Relaxed structures: Fm-3m Ir(111) on Fm-3m LiH(100)

6 cells of Ir(111) on 5 of LiH(100), with [10-1] along [011]; the film is strained by +4.1% and +0.2% in the plane and −0.9% along its normal. The learned potential PET-MAD placed the film on the substrate, for up to three pairs of terminations. DFT then relaxed up to 6 Å on each side of the interface, with the rest of the substrate held and the rest of the film rigid, and the same atoms of each slab alone.

The interface (H45Ir36Li45), relaxed in r2SCAN+rVV10:
126
Lattice="2.822 0 0 0 14.1102 0 0 0 43.2" pbc="T T F"
Li 2.821 -0.001 7.136
H 1.411 1.412 7.073
Li 2.821 2.821 7.136
H 1.411 4.234 7.073
Li 2.821 5.643 7.136
H 1.411 7.056 7.073
Li 2.821 8.465 7.136
H 1.411 9.878 7.073
Li 2.821 11.287 7.136
H 1.411 12.7 7.073
H 0.001 0.001 9.06
Li 1.409 1.412 9.056
H 0.001 2.823 9.06
Li 1.409 4.234 9.056
H 0.001 5.645 9.06
Li 1.409 7.056 9.056
H 0.001 8.467 9.06
Li 1.409 9.878 9.056
H 0.001 11.289 9.06
Li 1.409 12.7 9.056
Li 0 0 11.038
H 1.411 1.411 11.038
Li 0 2.822 11.038
H 1.411 4.233 11.038
Li 0 5.644 11.038
H 1.411 7.055 11.038
Li 0 8.466 11.038
H 1.411 9.877 11.038
Li 0 11.288 11.038
H 1.411 12.699 11.038
H 0 0 13.034
Li 1.411 1.411 13.034
H 0 2.822 13.034
Li 1.411 4.233 13.034
H 0 5.644 13.034
Li 1.411 7.055 13.034
H 0 8.466 13.034
Li 1.411 9.877 13.034
H 0 11.288 13.034
Li 1.411 12.699 13.034
Li 0 0 15.029
H 1.411 1.411 15.029
Li 0 2.822 15.029
H 1.411 4.233 15.029
Li 0 5.644 15.029
H 1.411 7.055 15.029
Li 0 8.466 15.029
H 1.411 9.877 15.029
Li 0 11.288 15.029
H 1.411 12.699 15.029
H 0 0 17.024
Li 1.411 1.411 17.024
H 0 2.822 17.024
Li 1.411 4.233 17.024
H 0 5.644 17.024
Li 1.411 7.055 17.024
H 0 8.466 17.024
Li 1.411 9.877 17.024
H 0 11.288 17.024
Li 1.411 12.699 17.024
H 1.404 4.215 18.927
Li 2.812 5.634 18.939
H 1.416 7.119 18.945
Li 2.808 0.003 19.034
H 1.4 1.366 19.029
Li 2.816 2.838 19.015
Li 0.019 8.448 18.991
Li 0 11.291 19.035
H 1.425 9.895 19.051
H 1.402 12.687 19.085
H 2.786 5.735 20.731
Li 1.408 4.319 20.933
Li 1.403 6.947 20.882
Li 1.389 1.464 20.986
H 2.816 2.776 20.974
Li 1.445 9.845 20.988
H 0.107 8.47 21.143
Li 1.388 12.689 21.092
H 2.808 11.258 21.157
H 2.779 14.094 21.184
H 1.198 4.692 22.575
Li 2.602 0.112 23.229
Li 2.662 11.036 23.212
Li 2.571 5.447 23.296
Li 0.895 8.371 23.258
Li 1.012 3.123 23.38
H 1.223 10.057 23.521
H 1.163 1.128 23.609
H 2.33 7.375 23.624
H 2.156 12.603 23.613
Ir 1.092 10.097 25.237
Ir 1.072 0.813 25.285
Ir 2.423 7.664 25.279
Ir 2.418 12.516 25.257
Ir 2.463 3.115 25.477
Ir 1.051 5.372 25.484
Ir 2.47 10.899 27.45
Ir 2.471 1.469 27.548
Ir 1.047 8.553 27.468
Ir 1.042 13.259 27.454
Ir 1.05 3.84 27.613
Ir 2.466 6.212 27.572
Ir 1.053 2.243 29.72
Ir 2.461 4.612 29.741
Ir 1.053 6.98 29.713
Ir 2.46 9.325 29.675
Ir 1.056 11.661 29.665
Ir 2.462 14 29.694
Ir 1.052 0.669 31.908
Ir 2.463 3.021 31.908
Ir 1.052 5.373 31.908
Ir 2.463 7.724 31.908
Ir 1.052 10.076 31.908
Ir 2.463 12.428 31.908
Ir 2.463 1.437 34.09
Ir 1.052 3.788 34.09
Ir 2.463 6.14 34.09
Ir 1.052 8.492 34.09
Ir 2.463 10.843 34.09
Ir 1.052 13.195 34.09
Ir 1.052 2.2 36.217
Ir 2.463 4.552 36.217
Ir 1.052 6.903 36.217
Ir 2.463 9.255 36.217
Ir 1.052 11.607 36.217
Ir 2.463 13.959 36.217

The strained slab of Fm-3m Ir(111) alone (Ir36), relaxed in r2SCAN+rVV10:
36
Lattice="2.822 0 0 0 14.1102 0 0 0 24" pbc="T T F"
Ir 1.041 0.741 6.589
Ir 2.452 3.093 6.589
Ir 1.041 5.444 6.589
Ir 2.452 7.796 6.589
Ir 1.041 10.148 6.589
Ir 2.452 12.499 6.589
Ir 2.452 1.509 8.725
Ir 1.041 3.861 8.725
Ir 2.452 6.212 8.725
Ir 1.041 8.564 8.725
Ir 2.452 10.916 8.725
Ir 1.041 13.267 8.725
Ir 1.04 2.287 10.905
Ir 2.452 4.639 10.905
Ir 1.04 6.991 10.905
Ir 2.452 9.342 10.905
Ir 1.04 11.694 10.905
Ir 2.452 14.046 10.905
Ir 1.04 0.692 13.11
Ir 2.451 3.043 13.11
Ir 1.04 5.395 13.11
Ir 2.451 7.747 13.11
Ir 1.04 10.099 13.11
Ir 2.451 12.45 13.11
Ir 2.452 1.459 15.291
Ir 1.041 3.811 15.291
Ir 2.452 6.163 15.291
Ir 1.041 8.514 15.291
Ir 2.452 10.866 15.291
Ir 1.041 13.218 15.291
Ir 1.04 2.223 17.419
Ir 2.451 4.574 17.419
Ir 1.04 6.926 17.419
Ir 2.451 9.278 17.419
Ir 1.04 11.629 17.419
Ir 2.451 13.981 17.419
